Relaxed structures: I41md NbAs(001) on P21/c HfO2(10-1)

6 cells of NbAs(001) on 2 of HfO2(10-1), with [010] along [101]; the film is strained by −0.2% and −3.0% in the plane and +1.8% along its normal. The learned potential PET-MAD placed the film on the substrate, for up to three pairs of terminations. DFT then relaxed up to 6 Å on each side of the interface, with the rest of the substrate held and the rest of the film rigid, and the same atoms of each slab alone.

The interface (24 As, 40 Hf, 24 Nb and 80 O atoms), relaxed in r2SCAN+rVV10:
168
Lattice="0 6.7011 0 -10.3409 0 0 0 0 44.8" pbc="T T F"
O -5.58 5.865 6.987
O -0.41 5.865 6.987
Hf -5.343 0.942 7.924
Hf -0.172 0.942 7.924
O -6.394 2.889 7.895
O -1.224 2.889 7.895
O -9.11 2.549 8.108
O -3.94 2.549 8.108
Hf -10.25 4.399 8.303
Hf -5.08 4.399 8.303
O -9.373 6.367 8.946
O -4.202 6.367 8.946
O -6.844 0.722 9.154
O -1.673 0.722 9.154
Hf -7.598 2.687 9.594
Hf -2.427 2.687 9.594
O -6.49 4.677 9.798
O -1.319 4.677 9.798
O -9.009 4.205 10.135
O -3.838 4.205 10.135
Hf -7.963 6.146 10.347
Hf -2.792 6.146 10.347
O -8.628 1.393 10.875
O -3.457 1.393 10.875
O -6.049 2.514 11.068
O -0.878 2.514 11.068
Hf -5.387 4.398 11.712
Hf -0.217 4.398 11.712
O -6.411 6.389 11.864
O -1.241 6.389 11.864
O -9.086 5.922 12.133
O -3.916 5.922 12.133
Hf -10.132 1.22 12.239
Hf -4.962 1.22 12.239
O -9.493 3.136 12.904
O -4.323 3.136 12.904
O -6.908 4.235 13.066
O -1.737 4.235 13.066
Hf -7.542 6.173 13.701
Hf -2.371 6.173 13.701
O -6.504 1.446 13.841
O -1.334 1.446 13.841
O -9.007 0.967 14.104
O -3.837 0.967 14.104
Hf -7.97 2.941 14.244
Hf -2.799 2.941 14.244
O -8.604 4.879 14.878
O -3.433 4.879 14.878
O -6.018 5.977 15.041
O -0.848 5.977 15.041
Hf -5.385 1.214 15.675
Hf -0.214 1.214 15.675
O -6.422 3.188 15.816
O -1.252 3.188 15.816
O -9.089 2.709 16.078
O -3.919 2.709 16.078
Hf -10.127 4.683 16.218
Hf -4.956 4.683 16.218
O -9.493 6.621 16.853
O -4.323 6.621 16.853
O -6.908 1.018 17.015
O -1.737 1.018 17.015
Hf -7.542 2.956 17.65
Hf -2.371 2.956 17.65
O -6.504 4.93 17.79
O -1.334 4.93 17.79
O -9.007 4.452 18.052
O -3.837 4.452 18.052
Hf -7.97 6.426 18.193
Hf -2.799 6.426 18.193
O -8.604 1.662 18.827
O -3.433 1.662 18.827
O -6.018 2.761 18.99
O -0.848 2.761 18.99
Hf -5.385 4.698 19.624
Hf -0.214 4.698 19.624
O -6.422 6.673 19.764
O -1.252 6.673 19.764
O -9.089 6.194 20.027
O -3.919 6.194 20.027
Hf -10.127 1.467 20.167
Hf -4.956 1.467 20.167
O -9.493 3.404 20.802
O -4.323 3.404 20.802
O -6.908 4.503 20.964
O -1.737 4.503 20.964
Hf -7.571 6.429 21.608
Hf -2.406 6.42 21.641
O -1.29 1.618 21.798
O -6.491 1.698 21.784
O -9.015 1.227 21.991
O -3.839 1.239 21.984
Hf -2.793 3.181 22.12
Hf -7.991 3.219 22.161
O -8.763 5.136 22.626
O -3.539 5.071 22.649
O -6.241 6.279 23.171
O -1.3 6.357 23.512
Hf -5.388 1.489 23.628
Hf -0.116 1.512 23.639
O -1.302 3.426 23.681
O -6.457 3.407 23.816
O -9.12 3.013 23.893
O -3.911 2.977 23.989
Hf -4.966 4.949 24.134
Hf -10.048 4.896 24.23
O -4.102 0.132 24.391
O -9.259 0.107 24.493
O -1.132 1.552 25.496
Hf -2.41 3.238 25.487
Hf -2.441 6.632 25.478
O -6.185 1.425 25.571
O -6.208 5.25 25.739
O -8.784 4.738 25.849
O -1.156 4.946 25.822
Hf -7.249 3.291 25.919
Hf -7.78 6.66 25.931
O -3.639 4.866 26.019
O -8.624 1.843 26.202
O -3.433 1.628 26.391
Nb -5.229 1.625 27.674
Nb -5.349 4.971 27.721
Nb -1.985 4.963 27.876
Nb -1.97 1.614 27.959
Nb -8.782 4.987 28.067
Nb -8.877 1.641 28.158
As -7.02 3.295 28.815
As -0.247 3.344 28.845
As -7.003 6.673 28.811
As -3.677 3.319 28.9
As -3.691 6.608 28.874
As -0.257 6.597 28.87
Nb -8.797 3.32 30.803
Nb -5.369 3.304 30.813
Nb -1.929 3.314 30.814
Nb -8.788 6.66 30.797
Nb -5.365 6.667 30.81
Nb -1.945 6.658 30.815
As -7.091 1.636 31.826
As -3.646 1.638 31.84
As -0.188 1.635 31.816
As -7.081 4.989 31.815
As -3.651 4.984 31.838
As -0.192 4.989 31.82
Nb -7.087 3.312 33.822
Nb -3.64 3.312 33.822
Nb -0.193 3.312 33.822
Nb -7.087 6.662 33.822
Nb -3.64 6.662 33.822
Nb -0.193 6.662 33.822
As -8.812 1.635 34.817
As -5.365 1.635 34.817
As -1.918 1.635 34.817
As -8.812 4.985 34.817
As -5.365 4.985 34.817
As -1.918 4.985 34.817
Nb -7.085 1.633 36.805
Nb -3.638 1.633 36.805
Nb -0.191 1.633 36.805
Nb -7.085 4.984 36.805
Nb -3.638 4.984 36.805
Nb -0.191 4.984 36.805
As -8.812 3.309 37.776
As -5.365 3.309 37.776
As -1.918 3.309 37.776
As -8.812 6.659 37.776
As -5.365 6.659 37.776
As -1.918 6.659 37.776

The strained slab of I41md NbAs(001) alone (24 As and 24 Nb atoms), relaxed in r2SCAN+rVV10:
48
Lattice="0 6.7011 0 -10.3409 0 0 0 0 23.04" pbc="T T F"
Nb -5.309 1.654 6.589
Nb -8.695 5.002 6.583
Nb -5.291 5.005 6.63
Nb -1.92 5.004 6.594
Nb -8.758 1.657 6.67
Nb -1.842 1.656 6.656
As -0.134 3.373 7.436
As -0.133 6.637 7.431
As -7.01 3.327 7.481
As -3.593 3.315 7.484
As -7.012 6.682 7.477
As -3.592 6.695 7.482
Nb -8.751 3.328 9.432
Nb -1.853 3.329 9.434
Nb -8.752 6.682 9.43
Nb -1.853 6.681 9.432
Nb -5.303 3.331 9.457
Nb -5.303 6.68 9.456
As -0.131 1.654 10.447
As -0.132 5.005 10.447
As -7.033 1.654 10.457
As -3.573 1.654 10.458
As -7.031 5.005 10.455
As -3.574 5.006 10.455
Nb -7.025 3.33 12.44
Nb -3.578 3.33 12.44
Nb -0.131 3.33 12.44
Nb -7.025 6.681 12.44
Nb -3.578 6.681 12.44
Nb -0.131 6.681 12.44
As -8.75 1.653 13.435
As -5.303 1.653 13.435
As -1.856 1.653 13.435
As -8.75 5.003 13.435
As -5.303 5.003 13.435
As -1.856 5.003 13.435
Nb -7.023 1.651 15.423
Nb -3.576 1.651 15.423
Nb -0.129 1.651 15.423
Nb -7.023 5.002 15.423
Nb -3.576 5.002 15.423
Nb -0.129 5.002 15.423
As -8.75 3.327 16.394
As -5.303 3.327 16.394
As -1.856 3.327 16.394
As -8.75 6.677 16.394
As -5.303 6.677 16.394
As -1.856 6.677 16.394
